Relaxed structures: P-3m1 HfS2(0001) on P63mc BeO(11-20)

7 cells of HfS2(0001) on 4 of BeO(11-20), with [1-540] along [1-100]; the film is strained by +5.0% and −3.0% in the plane and −0.2% along its normal. The learned potential PET-MAD placed the film on the substrate, for up to three pairs of terminations. DFT then relaxed up to 6 Å on each side of the interface, with the rest of the substrate held and the rest of the film rigid, and the same atoms of each slab alone.

The strained slab of P-3m1 HfS2(0001) alone (28 Hf and 56 S atoms), relaxed in r2SCAN+rVV10:
84
Lattice="0 9.3139 0 -8.7324 -4.657 0 0 0 33.6" pbc="T T F"
S -7.061 -2.389 6.599
S -3.32 -1.723 6.6
S -5.815 0.937 6.6
S -2.072 1.603 6.598
S -8.309 3.599 6.599
S -4.567 4.265 6.6
S -0.824 4.93 6.599
Hf -5.378 -1.091 8.02
Hf -1.636 -0.427 8.018
Hf -7.873 1.569 8.019
Hf -4.13 2.235 8.018
Hf -0.387 2.9 8.017
Hf -6.626 4.896 8.018
Hf -2.883 5.561 8.019
S -8.686 -3.785 9.435
S -7.438 -0.459 9.437
S -3.696 0.207 9.437
S -6.192 2.868 9.435
S -2.449 3.533 9.435
S -4.944 6.194 9.437
S -1.202 6.86 9.436
S -6.997 -2.535 12.44
S -5.75 0.792 12.44
S -2.007 1.457 12.44
S -8.245 3.453 12.44
S -4.502 4.118 12.44
S -0.76 4.783 12.44
S -3.255 7.444 12.44
Hf -5.316 -1.235 13.86
Hf -1.574 -0.57 13.86
Hf -7.811 1.426 13.86
Hf -4.069 2.091 13.86
Hf -0.326 2.756 13.86
Hf -6.564 4.752 13.86
Hf -2.821 5.417 13.86
S -8.626 -3.927 15.281
S -7.379 -0.601 15.281
S -3.636 0.065 15.281
S -6.131 2.726 15.281
S -2.389 3.391 15.281
S -4.884 6.052 15.281
S -1.141 6.718 15.281
S -6.997 -2.535 18.31
S -5.75 0.792 18.31
S -2.007 1.457 18.31
S -8.245 3.453 18.31
S -4.502 4.118 18.31
S -0.76 4.783 18.31
S -3.255 7.444 18.31
Hf -5.316 -1.235 19.731
Hf -1.574 -0.57 19.731
Hf -7.811 1.426 19.731
Hf -4.069 2.091 19.731
Hf -0.326 2.756 19.731
Hf -6.564 4.752 19.731
Hf -2.821 5.417 19.731
S -8.626 -3.927 21.152
S -7.379 -0.601 21.152
S -3.636 0.065 21.152
S -6.131 2.726 21.152
S -2.389 3.391 21.152
S -4.884 6.052 21.152
S -1.141 6.718 21.152
S -6.927 -2.667 24.163
S -5.68 0.659 24.163
S -1.937 1.325 24.163
S -8.175 3.32 24.163
S -4.432 3.986 24.163
S -0.69 4.651 24.163
S -3.185 7.312 24.163
Hf -5.244 -1.374 25.581
Hf -1.501 -0.709 25.581
Hf -7.739 1.287 25.581
Hf -3.996 1.953 25.581
Hf -0.254 2.618 25.581
Hf -6.491 4.614 25.581
Hf -2.749 5.279 25.581
S -8.556 -4.062 27.002
S -7.308 -0.735 27.002
S -3.566 -0.07 27.002
S -6.061 2.591 27.002
S -2.318 3.256 27.002
S -4.813 5.917 27.002
S -1.071 6.583 27.002
